Relaxed crystal structures

MgTiCu2 (Fm-3m), relaxed in r2SCAN:
{"group": "Fm-3m", "cell": {"a": 6.126}, "sites": [["Ti", "4a", 0, 0, 0], ["Cu", "8c", 0.25, 0.25, 0.25], ["Mg", "4b", 0.5, 0.5, 0.5]]}

LiTiCu2 (Fm-3m), relaxed in r2SCAN:
{"group": "Fm-3m", "cell": {"a": 5.95}, "sites": [["Ti", "4a", 0, 0, 0], ["Cu", "8c", 0.25, 0.25, 0.25], ["Li", "4b", 0.5, 0.5, 0.5]]}

MgTiCu2 (P4/mmm), relaxed in r2SCAN:
{"group": "P4/mmm", "cell": {"a": 3.068, "c": 6.311}, "sites": [["Ti", "1a", 0, 0, 0], ["Cu", "2h", 0.5, 0.5, 0.2287], ["Mg", "1b", 0, 0, 0.5]]}

MgTiCu2 (P4/nmm), relaxed in r2SCAN:
{"group": "P4/nmm", "origin": 2, "cell": {"a": 3.024, "c": 12.878}, "sites": [["Ti", "2c", 0.25, 0.25, 0.0696], ["Cu", "2c", 0.25, 0.25, 0.8103], ["Mg", "2c", 0.25, 0.25, 0.3222], ["Cu", "2c", 0.25, 0.25, 0.5468]]}

LiTiCu2 (P4/nmm), relaxed in r2SCAN:
{"group": "P4/nmm", "origin": 2, "cell": {"a": 3.129, "c": 11.157}, "sites": [["Li", "2c", 0.25, 0.25, 0.0675], ["Cu", "2c", 0.25, 0.25, 0.8025], ["Ti", "2c", 0.25, 0.25, 0.3172], ["Cu", "2c", 0.25, 0.25, 0.5553]]}

MgTiCu2 (I4/mmm), relaxed in r2SCAN:
{"group": "I4/mmm", "cell": {"a": 4.411, "c": 11.899}, "sites": [["Ti", "4e", 0, 0, 0.125], ["Mg", "4e", 0, 0, 0.3758], ["Cu", "4c", 0, 0.5, 0], ["Cu", "4d", 0, 0.5, 0.25]]}

Cu2TiAl (I4/mmm), relaxed in r2SCAN:
{"group": "I4/mmm", "cell": {"a": 4.115, "c": 12.752}, "sites": [["Ti", "4e", 0, 0, 0.1316], ["Al", "4e", 0, 0, 0.3766], ["Cu", "4c", 0, 0.5, 0], ["Cu", "4d", 0, 0.5, 0.25]]}

Cu2TiAl (I4/mmm), relaxed in r2SCAN:
{"group": "I4/mmm", "cell": {"a": 4.222, "c": 24.095}, "sites": [["Ti", "4e", 0, 0, 0.0656], ["Al", "4e", 0, 0, 0.1879], ["Ti", "4e", 0, 0, 0.3121], ["Al", "4e", 0, 0, 0.4376], ["Cu", "4c", 0, 0.5, 0], ["Cu", "8g", 0, 0.5, 0.1254], ["Cu", "4d", 0, 0.5, 0.25]]}

Cu2TiAl (P4/mmm), no spin, relaxed in r2SCAN:
{"group": "P4/mmm", "cell": {"a": 4.217, "c": 15.08}, "sites": [["Cu", "2f", 0, 0.5, 0], ["Ti", "2g", 0, 0, 0.1054], ["Al", "2h", 0.5, 0.5, 0.0995], ["Cu", "4i", 0, 0.5, 0.2006], ["Al", "2g", 0, 0, 0.3013], ["Ti", "2h", 0.5, 0.5, 0.3004], ["Cu", "4i", 0, 0.5, 0.4013], ["Ti", "1b", 0, 0, 0.5], ["Al", "1d", 0.5, 0.5, 0.5]]}

TiCu2H (P4/nmm), relaxed in r2SCAN:
{"group": "P4/nmm", "origin": 2, "cell": {"a": 2.968, "c": 9.559}, "sites": [["H", "2a", 0.75, 0.25, 0], ["Ti", "2c", 0.25, 0.25, 0.126], ["Cu", "2c", 0.25, 0.25, 0.705], ["Cu", "2c", 0.25, 0.25, 0.4306]]}
